Relaxed point defects in LiGeO2F (Pnma)

Each is one defect in a periodic cell, named by the atoms that it adds and removes. Nearby atoms may have rearranged, and its site needn't be the most stable one. Unless it was free, the lattice is the bulk crystal's, which may come from another functional.

One interstitial H atom (F48Ge48HLi48O96, charge +1), loosely relaxed in r2SCAN+rVV10:
241
Lattice="0 0 9.2681 0 -8.4651 4.6341 26.93 0 0" pbc="T T T"
F 13.48 -0.707 1.129
Ge 19.116 -0.71 1.079
Ge 23.391 -0.712 1.088
F 0.003 -0.741 1.169
Ge 5.672 -0.708 1.242
Ge 9.958 -0.706 1.225
O 24.411 -2.122 1.792
Li 1.194 -2.181 1.902
Li 12.401 -2.117 1.927
O 20.046 -2.122 1.885
F 15.67 -2.121 1.993
O 4.744 -2.118 2.075
O 9.048 -2.115 2.093
O 17.883 -3.532 2.538
O 17.883 -0.711 2.538
F 11.259 -3.527 2.64
O 22.191 -3.533 2.564
F 11.259 -0.705 2.64
O 22.193 -0.711 2.563
Li 14.559 -3.53 2.698
Li 25.676 -3.541 2.699
Li 14.559 -0.709 2.698
Li 25.645 -0.734 2.701
O 2.516 -3.546 2.838
O 6.886 -3.529 2.752
O 2.539 -0.704 2.831
O 6.883 -0.705 2.752
Ge 16.991 -4.943 3.41
Ge 21.266 -4.944 3.39
F 26.926 -4.946 3.442
Ge 16.99 -2.121 3.41
Ge 21.267 -2.121 3.391
F 26.922 -2.123 3.431
Ge 3.536 -4.945 3.537
F 13.45 -4.94 3.502
Ge 3.527 -2.137 3.539
F 13.45 -2.118 3.502
Ge 7.837 -4.936 3.551
Ge 7.829 -2.116 3.554
O 15.985 -6.354 4.116
O 15.986 -3.532 4.116
O 15.985 -0.71 4.116
Li 1.04 -6.351 4.23
Li 12.268 -6.352 4.228
O 20.348 -6.354 4.204
Li 1.061 -3.532 4.23
Li 12.268 -3.53 4.229
O 20.35 -3.532 4.204
Li 1.064 -0.722 4.228
Li 12.268 -0.708 4.229
O 20.351 -0.71 4.204
F 24.727 -6.356 4.301
F 24.727 -3.531 4.3
F 24.73 -0.711 4.308
O 4.406 -6.35 4.442
O 8.728 -6.348 4.39
O 4.411 -3.538 4.42
O 8.732 -3.526 4.388
O 4.424 -0.736 4.437
O 8.725 -0.704 4.392
O 22.511 -7.765 4.848
O 22.512 -4.943 4.848
O 22.513 -2.121 4.85
O 18.203 -7.765 4.881
O 18.204 -4.943 4.881
F 2.202 -2.116 4.948
O 18.204 -2.122 4.881
Li 14.704 -7.76 5.029
Li 25.81 -7.765 4.998
F 2.212 -7.721 5.01
F 2.207 -4.971 5.003
Li 14.704 -4.938 5.029
Li 25.808 -4.944 4.995
Li 14.703 -2.117 5.029
Li 25.819 -2.117 5
O 6.584 -7.763 5.061
O 10.948 -7.76 5.148
O 6.584 -4.935 5.062
O 10.948 -4.938 5.148
O 6.585 -2.117 5.067
O 10.948 -2.115 5.148
Ge 19.116 -6.355 5.713
Ge 23.388 -6.355 5.723
Ge 19.116 -3.532 5.713
Ge 23.391 -3.532 5.723
Ge 19.115 -0.711 5.712
Ge 23.392 -0.711 5.728
F 0.02 -6.355 5.825
F 13.48 -6.35 5.763
F 0.003 -3.505 5.803
F 13.48 -3.529 5.763
F 0.035 -0.693 5.806
F 13.48 -0.707 5.763
Ge 5.707 -6.348 5.877
Ge 9.96 -6.349 5.861
Ge 5.673 -3.523 5.873
Ge 9.958 -3.527 5.859
Ge 5.684 -0.707 5.891
Ge 9.958 -0.706 5.861
O 24.41 -7.766 6.423
H 2.761 -6.363 6.358
O 24.41 -4.944 6.424
O 24.411 -2.122 6.426
Li 1.095 -7.906 6.543
O 20.046 -7.765 6.52
O 20.046 -4.943 6.52
Li 1.089 -4.819 6.538
Li 1.194 -2.081 6.536
O 20.046 -2.122 6.52
Li 12.402 -7.761 6.561
F 15.67 -7.765 6.627
Li 12.402 -4.938 6.562
F 15.67 -4.943 6.627
Li 12.401 -2.117 6.562
F 15.67 -2.121 6.627
O 4.739 -7.754 6.704
O 9.05 -7.759 6.726
O 4.74 -4.941 6.704
O 9.05 -4.938 6.726
O 4.743 -2.115 6.71
O 9.048 -2.117 6.727
O 17.883 -6.354 7.172
O 22.193 -6.354 7.198
O 17.883 -3.533 7.172
O 22.193 -3.533 7.197
O 17.883 -0.711 7.172
O 22.191 -0.711 7.198
O 2.552 -6.35 7.319
Li 14.56 -6.352 7.332
Li 25.643 -6.355 7.325
F 11.26 -6.348 7.275
F 11.259 -3.526 7.274
Li 14.559 -3.53 7.332
Li 25.644 -3.512 7.335
F 11.259 -0.704 7.275
Li 14.559 -0.709 7.332
Li 25.676 -0.703 7.334
O 6.887 -6.349 7.384
O 6.883 -3.529 7.386
O 6.886 -0.703 7.388
O 2.539 -3.526 7.463
O 2.513 -0.687 7.474
Ge 16.99 -7.765 8.044
Ge 21.269 -7.765 8.026
Ge 16.99 -4.943 8.044
Ge 21.268 -4.943 8.026
Ge 16.991 -2.122 8.044
Ge 21.267 -2.122 8.025
F 13.45 -7.761 8.136
F 26.907 -7.773 8.063
F 13.45 -4.939 8.137
F 26.906 -4.935 8.063
F 13.45 -2.118 8.137
F 26.921 -2.121 8.064
Ge 3.589 -7.821 8.198
Ge 7.832 -7.761 8.184
Ge 3.589 -4.876 8.195
Ge 7.832 -4.938 8.185
Ge 3.526 -2.095 8.175
Ge 7.829 -2.118 8.188
Li 0.986 -6.353 8.843
O 15.985 -6.354 8.75
O 20.351 -6.354 8.838
O 15.985 -3.532 8.75
O 20.35 -3.533 8.838
O 15.985 -0.71 8.75
O 20.35 -0.711 8.838
Li 12.27 -6.352 8.863
F 24.734 -6.355 8.943
Li 1.064 -3.522 8.862
Li 12.268 -3.53 8.863
F 24.729 -3.533 8.942
Li 1.061 -0.709 8.868
Li 12.268 -0.708 8.863
F 24.726 -0.714 8.935
O 4.383 -6.348 9.014
O 8.724 -6.35 9.024
O 8.724 -3.529 9.026
O 8.73 -0.706 9.021
O 4.425 -3.496 9.071
O 4.413 -0.695 9.056
O 18.204 -7.765 9.515
O 22.516 -7.765 9.485
F 2.203 -7.695 9.499
F 2.201 -5.008 9.495
O 18.204 -4.943 9.515
O 22.516 -4.944 9.484
O 18.204 -2.121 9.515
O 22.513 -2.123 9.484
Li 25.818 -7.769 9.642
Li 25.816 -4.938 9.642
F 2.202 -2.118 9.584
Li 25.819 -2.128 9.632
O 6.564 -7.756 9.686
Li 14.704 -7.76 9.663
O 6.564 -4.943 9.687
Li 14.704 -4.938 9.663
O 6.583 -2.115 9.701
Li 14.703 -2.116 9.663
O 10.948 -7.76 9.78
O 10.947 -4.938 9.781
O 10.947 -2.117 9.782
Ge 19.116 -6.354 10.346
Ge 19.115 -3.533 10.347
F 0.026 -6.356 10.443
F 13.48 -6.35 10.397
Ge 23.394 -6.354 10.362
F 0.034 -3.553 10.44
F 13.48 -3.529 10.397
Ge 23.392 -3.533 10.363
Ge 5.677 -6.35 10.519
Ge 9.958 -6.349 10.491
Ge 5.682 -3.526 10.526
Ge 9.958 -3.526 10.495
O 24.413 -7.766 11.063
O 24.413 -4.944 11.063
Li 1.216 -7.758 11.163
Li 12.401 -7.761 11.195
O 20.045 -7.765 11.153
Li 1.215 -4.969 11.162
Li 12.401 -4.939 11.195
O 20.046 -4.943 11.153
O 4.733 -7.755 11.328
F 15.67 -7.765 11.261
O 4.733 -4.946 11.328
F 15.67 -4.943 11.261
O 9.048 -7.759 11.358
O 9.049 -4.939 11.358
O 17.883 -6.354 11.806
O 22.192 -6.354 11.832
F 11.258 -6.348 11.907
Li 14.56 -6.352 11.966
Li 25.676 -6.355 11.967
O 6.885 -6.348 12.022
O 2.521 -6.35 12.109
Ge 16.99 -7.765 12.678
Ge 21.265 -7.765 12.659
F 26.927 -7.764 12.713
Ge 3.537 -7.755 12.805
Ge 7.837 -7.76 12.818
F 13.45 -7.761 12.77

One interstitial H atom (F48Ge48HLi48O96, charge -1), loosely relaxed in r2SCAN+rVV10:
241
Lattice="0 0 9.2681 0 -8.4651 4.6341 26.93 0 0" pbc="T T T"
Ge 19.127 -0.71 1.096
Ge 23.395 -0.71 1.112
Ge 5.633 -0.711 1.209
Ge 9.961 -0.711 1.2
F 13.512 -0.716 1.155
F 26.922 -0.712 1.186
O 24.406 -2.121 1.815
Li 1.201 -2.122 1.911
O 20.042 -2.121 1.908
O 4.689 -2.117 2.035
Li 12.391 -2.126 1.958
F 15.679 -2.125 2.018
O 9.075 -2.118 2.08
O 17.883 -3.533 2.554
O 22.188 -3.532 2.583
O 17.883 -0.711 2.555
O 22.188 -0.71 2.583
O 6.865 -3.5 2.692
F 11.279 -3.54 2.662
Li 14.563 -3.533 2.726
Li 25.695 -3.533 2.724
O 6.887 -0.713 2.704
F 11.29 -0.711 2.658
Li 14.572 -0.718 2.728
Li 25.694 -0.712 2.724
O 2.461 -3.536 2.818
O 2.458 -0.715 2.815
Ge 17.005 -4.943 3.435
Ge 21.272 -4.943 3.413
F 26.886 -4.944 3.448
Ge 17.005 -2.122 3.435
Ge 21.272 -2.121 3.412
F 26.886 -2.123 3.448
Ge 3.487 -4.944 3.513
Ge 7.748 -4.901 3.493
F 13.464 -4.947 3.535
Ge 3.489 -2.127 3.506
Ge 7.819 -2.112 3.542
F 13.47 -2.123 3.528
H 9.724 -6.347 3.716
O 15.991 -6.354 4.141
O 15.991 -3.533 4.14
O 15.992 -0.712 4.141
Li 1.062 -6.355 4.247
O 20.352 -6.354 4.224
Li 1.063 -3.533 4.246
O 20.352 -3.532 4.224
Li 1.062 -0.714 4.246
O 20.352 -0.71 4.224
O 8.931 -6.351 4.315
Li 12.311 -6.354 4.285
F 24.711 -6.354 4.322
Li 12.271 -3.521 4.259
F 24.711 -3.532 4.322
Li 12.263 -0.717 4.257
F 24.711 -0.711 4.323
O 4.386 -6.355 4.381
O 4.389 -3.538 4.379
O 8.756 -3.544 4.36
O 4.374 -0.71 4.375
O 8.754 -0.701 4.376
F 2.171 -7.766 4.948
O 18.208 -7.765 4.904
O 22.509 -7.765 4.871
F 2.171 -4.945 4.949
O 18.207 -4.943 4.904
O 22.509 -4.943 4.871
F 2.172 -2.125 4.945
O 18.208 -2.122 4.904
O 22.509 -2.121 4.871
O 6.595 -7.751 5.03
Li 25.83 -7.765 5.024
O 6.595 -4.964 5.031
Li 25.831 -4.943 5.024
O 6.562 -2.126 5.022
Li 25.831 -2.122 5.025
Li 14.72 -7.77 5.057
Li 14.72 -4.938 5.057
Li 14.708 -2.118 5.057
O 11.018 -7.748 5.2
O 11.019 -4.964 5.2
O 11.001 -2.125 5.154
Ge 19.127 -6.354 5.73
Ge 23.395 -6.354 5.746
Ge 19.127 -3.532 5.73
Ge 23.395 -3.532 5.746
Ge 19.127 -0.711 5.73
Ge 23.395 -0.71 5.746
Ge 5.622 -6.356 5.848
F 13.511 -6.355 5.803
F 26.921 -6.355 5.82
Ge 5.634 -3.536 5.843
Ge 9.961 -3.533 5.836
F 13.512 -3.529 5.789
F 26.921 -3.533 5.82
Ge 5.61 -0.723 5.832
Ge 9.962 -0.716 5.841
F 13.499 -0.71 5.793
F 26.923 -0.712 5.821
Ge 10.051 -6.355 6.02
O 24.405 -7.765 6.448
O 24.405 -4.943 6.449
O 24.405 -2.121 6.449
Li 1.194 -7.768 6.544
O 20.042 -7.764 6.542
Li 1.195 -4.944 6.544
O 20.042 -4.943 6.543
Li 1.201 -2.124 6.545
O 20.042 -2.121 6.543
Li 12.438 -7.796 6.601
Li 12.438 -4.914 6.601
Li 12.391 -2.119 6.592
O 4.697 -7.767 6.673
O 9.074 -7.762 6.728
F 15.68 -7.767 6.653
O 4.698 -4.943 6.673
O 9.075 -4.947 6.729
F 15.679 -4.943 6.654
O 4.687 -2.13 6.67
O 9.074 -2.127 6.714
F 15.679 -2.12 6.652
O 17.883 -6.354 7.189
O 22.188 -6.354 7.217
O 17.883 -3.532 7.189
O 22.188 -3.532 7.217
O 17.883 -0.71 7.188
O 22.188 -0.71 7.217
O 6.875 -6.358 7.345
O 6.886 -3.539 7.337
F 11.291 -3.533 7.292
O 6.866 -0.749 7.326
F 11.279 -0.705 7.296
O 2.457 -6.355 7.443
F 11.34 -6.356 7.373
Li 14.578 -6.355 7.364
Li 25.693 -6.355 7.358
O 2.458 -3.532 7.448
Li 14.573 -3.526 7.362
Li 25.694 -3.532 7.359
Li 14.563 -0.711 7.36
Li 25.695 -0.711 7.358
O 2.461 -0.711 7.451
Ge 21.272 -7.765 8.046
Ge 21.272 -4.943 8.047
Ge 21.272 -2.121 8.047
Ge 3.48 -7.766 8.135
Ge 17.005 -7.765 8.07
F 26.884 -7.766 8.082
Ge 3.481 -4.943 8.135
Ge 17.005 -4.943 8.07
F 26.884 -4.944 8.082
Ge 3.488 -2.119 8.139
Ge 17.005 -2.12 8.069
F 26.885 -2.122 8.082
Ge 7.783 -7.77 8.176
F 13.486 -7.768 8.174
Ge 7.784 -4.943 8.177
F 13.486 -4.942 8.174
Ge 7.819 -2.141 8.175
F 13.47 -2.121 8.162
O 15.992 -6.354 8.776
O 15.992 -3.531 8.775
O 15.991 -0.71 8.774
Li 1.06 -6.355 8.879
Li 12.327 -6.355 8.938
O 20.352 -6.354 8.858
Li 1.062 -3.532 8.88
Li 12.266 -3.527 8.891
O 20.352 -3.532 8.858
Li 1.063 -0.712 8.88
Li 12.27 -0.724 8.893
O 20.352 -0.71 8.858
O 4.371 -6.355 9.009
O 8.744 -6.357 8.982
F 24.711 -6.354 8.957
O 4.374 -3.533 9.009
O 8.754 -3.545 9.011
F 24.711 -3.532 8.957
O 4.389 -0.707 9.012
O 8.754 -0.703 8.993
F 24.711 -0.711 8.956
O 18.208 -7.765 9.539
O 22.509 -7.765 9.505
O 18.208 -4.943 9.538
O 22.509 -4.943 9.505
O 18.208 -2.121 9.538
O 22.509 -2.121 9.505
F 2.168 -7.765 9.577
F 2.168 -4.945 9.577
F 2.172 -2.122 9.579
O 6.555 -7.769 9.669
Li 14.712 -7.775 9.696
Li 25.832 -7.765 9.659
O 6.557 -4.946 9.668
Li 14.713 -4.933 9.696
Li 25.832 -4.943 9.659
O 6.561 -2.124 9.658
Li 14.708 -2.124 9.691
Li 25.831 -2.122 9.659
O 11.005 -7.762 9.8
O 11.007 -4.951 9.799
O 11 -2.123 9.788
Ge 9.942 -6.352 10.408
Ge 19.128 -6.353 10.364
Ge 23.395 -6.354 10.38
F 13.499 -3.534 10.427
Ge 19.127 -3.532 10.364
Ge 23.395 -3.532 10.38
Ge 5.601 -6.353 10.464
F 13.485 -6.355 10.454
F 26.923 -6.355 10.455
Ge 5.61 -3.53 10.467
Ge 9.962 -3.532 10.475
F 26.923 -3.533 10.455
O 24.406 -7.765 11.083
O 24.406 -4.943 11.083
Li 1.202 -7.766 11.179
Li 12.382 -7.769 11.242
O 20.041 -7.765 11.176
Li 1.202 -4.945 11.179
Li 12.382 -4.941 11.242
O 20.042 -4.943 11.177
O 4.696 -7.77 11.312
O 9.063 -7.758 11.337
F 15.674 -7.765 11.288
O 9.061 -4.951 11.342
O 4.693 -4.941 11.314
F 15.674 -4.945 11.288
O 17.882 -6.354 11.822
O 22.188 -6.354 11.851
O 6.881 -6.357 11.981
F 11.208 -6.356 12.001
Li 14.568 -6.355 11.999
Li 25.695 -6.354 11.992
O 2.464 -6.356 12.087
Ge 17.005 -7.764 12.704
Ge 21.272 -7.764 12.681
F 26.886 -7.766 12.716
Ge 3.488 -7.767 12.78
Ge 7.751 -7.811 12.76
F 13.464 -7.763 12.803

One interstitial H atom (F48Ge48HLi48O96, atomic moments summing to 0.9 μB), loosely relaxed in r2SCAN+rVV10:
241
Lattice="0 0 9.2681 0 -8.4651 4.6341 26.93 0 0" pbc="T T T"
Ge 19.123 -0.711 1.098
Ge 23.403 -0.71 1.11
F 0 -0.712 1.183
Ge 5.644 -0.714 1.209
Ge 9.947 -0.71 1.207
F 13.501 -0.715 1.153
O 24.409 -2.121 1.814
Li 1.208 -2.123 1.907
O 20.046 -2.121 1.907
O 4.708 -2.118 2.038
Li 12.382 -2.125 1.955
F 15.675 -2.125 2.017
O 9.059 -2.116 2.08
O 17.883 -3.533 2.56
O 22.191 -3.532 2.585
O 17.884 -0.711 2.56
O 22.191 -0.71 2.585
O 6.868 -3.505 2.703
F 11.261 -3.538 2.659
Li 14.555 -3.533 2.724
Li 25.703 -3.533 2.723
O 6.885 -0.711 2.712
F 11.273 -0.708 2.652
Li 14.566 -0.717 2.726
Li 25.702 -0.712 2.723
O 2.488 -3.536 2.817
O 2.483 -0.714 2.812
Ge 16.995 -4.943 3.433
Ge 21.275 -4.943 3.415
F 26.896 -4.944 3.446
Ge 16.995 -2.122 3.433
Ge 21.276 -2.121 3.415
F 26.895 -2.123 3.446
Ge 3.502 -4.946 3.518
Ge 7.752 -4.901 3.497
F 13.45 -4.948 3.533
Ge 3.503 -2.125 3.512
Ge 7.812 -2.11 3.54
F 13.46 -2.122 3.525
H 9.729 -6.357 3.709
O 15.987 -6.354 4.141
O 15.987 -3.533 4.14
O 15.988 -0.712 4.141
Li 1.07 -6.355 4.243
O 20.346 -6.354 4.222
Li 1.071 -3.533 4.243
O 20.346 -3.532 4.222
Li 1.07 -0.714 4.243
O 20.347 -0.71 4.222
O 8.917 -6.355 4.291
Li 12.303 -6.353 4.287
F 24.712 -6.354 4.32
Li 12.263 -3.519 4.256
F 24.713 -3.532 4.32
Li 12.255 -0.716 4.253
F 24.713 -0.71 4.321
O 4.404 -6.355 4.384
O 4.407 -3.539 4.379
O 8.741 -3.542 4.359
O 4.394 -0.711 4.378
O 8.738 -0.703 4.375
F 2.187 -7.767 4.946
O 18.202 -7.765 4.905
O 22.507 -7.764 4.876
F 2.187 -4.945 4.945
O 18.202 -4.943 4.905
O 22.506 -4.943 4.876
F 2.189 -2.125 4.942
O 18.202 -2.122 4.905
O 22.507 -2.121 4.876
O 6.605 -7.751 5.035
Li 25.837 -7.765 5.021
O 6.606 -4.964 5.035
Li 25.837 -4.943 5.021
O 6.569 -2.126 5.029
Li 25.838 -2.122 5.022
Li 14.712 -7.77 5.056
Li 14.712 -4.937 5.056
Li 14.699 -2.117 5.056
O 10.991 -7.747 5.196
O 10.991 -4.964 5.197
O 10.974 -2.124 5.153
Ge 19.123 -6.354 5.733
Ge 23.403 -6.353 5.744
Ge 19.123 -3.533 5.733
Ge 23.403 -3.532 5.744
Ge 19.123 -0.71 5.732
Ge 23.403 -0.71 5.744
F -0.001 -6.355 5.817
Ge 5.633 -6.356 5.847
F 13.502 -6.355 5.802
F 0 -3.533 5.817
Ge 5.644 -3.535 5.843
Ge 9.947 -3.534 5.841
F 13.501 -3.529 5.787
F 0.001 -0.712 5.818
Ge 5.621 -0.719 5.835
Ge 9.946 -0.715 5.848
F 13.487 -0.709 5.792
Ge 10.035 -6.355 6.018
O 24.409 -7.765 6.447
O 24.409 -4.943 6.447
O 24.409 -2.121 6.448
Li 1.201 -7.768 6.541
O 20.045 -7.765 6.541
Li 1.201 -4.944 6.541
O 20.046 -4.943 6.541
Li 1.208 -2.124 6.542
O 20.046 -2.121 6.541
Li 12.429 -7.794 6.598
Li 12.43 -4.915 6.598
Li 12.382 -2.119 6.589
O 4.72 -7.769 6.672
O 9.059 -7.761 6.727
F 15.677 -7.767 6.652
O 4.721 -4.943 6.672
O 9.059 -4.949 6.727
F 15.677 -4.943 6.652
O 4.709 -2.128 6.671
O 9.059 -2.128 6.714
F 15.675 -2.12 6.65
O 17.884 -6.354 7.195
O 22.191 -6.354 7.219
O 17.884 -3.532 7.195
O 22.191 -3.532 7.219
O 17.884 -0.71 7.194
O 22.191 -0.71 7.219
O 6.885 -3.537 7.346
F 11.273 -3.536 7.287
O 6.868 -0.745 7.336
F 11.26 -0.706 7.294
O 2.485 -6.356 7.441
O 6.874 -6.357 7.353
F 11.321 -6.356 7.369
Li 14.572 -6.355 7.362
Li 25.701 -6.354 7.357
O 2.483 -3.532 7.446
Li 14.567 -3.527 7.36
Li 25.702 -3.532 7.358
Li 14.556 -0.711 7.359
Li 25.703 -0.711 7.357
O 2.487 -0.711 7.45
Ge 21.276 -7.764 8.049
Ge 21.276 -4.943 8.049
Ge 21.276 -2.121 8.049
Ge 3.496 -7.768 8.14
Ge 16.996 -7.765 8.068
F 26.894 -7.766 8.079
Ge 3.496 -4.942 8.14
Ge 16.996 -4.943 8.069
F 26.894 -4.944 8.079
Ge 3.503 -2.121 8.145
Ge 16.995 -2.12 8.067
F 26.895 -2.122 8.08
Ge 7.778 -7.772 8.176
F 13.476 -7.767 8.173
Ge 7.777 -4.942 8.177
F 13.476 -4.942 8.173
Ge 7.812 -2.136 8.175
F 13.46 -2.122 8.159
O 15.988 -6.354 8.777
O 15.988 -3.531 8.775
O 15.986 -0.71 8.774
Li 1.068 -6.355 8.875
Li 12.318 -6.355 8.933
O 20.346 -6.354 8.856
Li 1.071 -3.532 8.877
Li 12.257 -3.528 8.887
O 20.347 -3.532 8.856
Li 1.071 -0.712 8.877
Li 12.264 -0.726 8.889
O 20.346 -0.71 8.856
O 4.39 -6.354 9.01
O 8.729 -6.356 8.98
F 24.713 -6.354 8.955
O 4.394 -3.535 9.012
O 8.738 -3.544 9.01
F 24.713 -3.532 8.955
O 4.406 -0.708 9.014
O 8.741 -0.704 8.994
F 24.713 -0.71 8.954
O 18.202 -7.765 9.54
O 22.507 -7.764 9.51
O 18.203 -4.943 9.54
O 22.507 -4.943 9.51
O 18.202 -2.121 9.54
O 22.507 -2.121 9.51
F 2.185 -7.765 9.573
F 2.185 -4.946 9.573
F 2.189 -2.122 9.576
O 6.565 -7.767 9.676
Li 14.703 -7.774 9.696
Li 25.838 -7.765 9.657
O 6.563 -4.948 9.677
Li 14.704 -4.933 9.696
Li 25.838 -4.943 9.657
O 6.57 -2.123 9.663
Li 14.7 -2.125 9.691
Li 25.838 -2.122 9.656
O 10.979 -7.761 9.801
O 10.978 -4.951 9.802
O 10.974 -2.121 9.786
Ge 9.92 -6.356 10.409
Ge 19.123 -6.354 10.366
Ge 23.403 -6.353 10.378
F 13.487 -3.536 10.426
Ge 19.123 -3.532 10.366
Ge 23.403 -3.532 10.379
F 0.001 -6.355 10.452
Ge 5.612 -6.359 10.468
F 13.468 -6.355 10.455
F 0.002 -3.533 10.452
Ge 5.621 -3.526 10.47
Ge 9.947 -3.527 10.481
O 24.409 -7.765 11.082
O 24.409 -4.943 11.082
Li 1.209 -7.767 11.176
Li 12.369 -7.769 11.242
O 20.046 -7.765 11.175
Li 1.209 -4.945 11.176
Li 12.369 -4.941 11.241
O 20.045 -4.943 11.175
O 4.716 -7.769 11.317
O 9.045 -7.76 11.339
F 15.669 -7.765 11.288
O 4.718 -4.944 11.315
O 9.045 -4.949 11.337
F 15.669 -4.946 11.288
O 17.883 -6.354 11.827
O 22.191 -6.354 11.853
O 6.889 -6.357 12
F 11.166 -6.355 12.013
Li 14.56 -6.355 11.998
Li 25.703 -6.354 11.991
O 2.488 -6.356 12.086
Ge 16.996 -7.765 12.701
Ge 21.276 -7.765 12.683
F 26.896 -7.766 12.714
Ge 3.501 -7.766 12.787
Ge 7.751 -7.814 12.765
F 13.45 -7.761 12.802
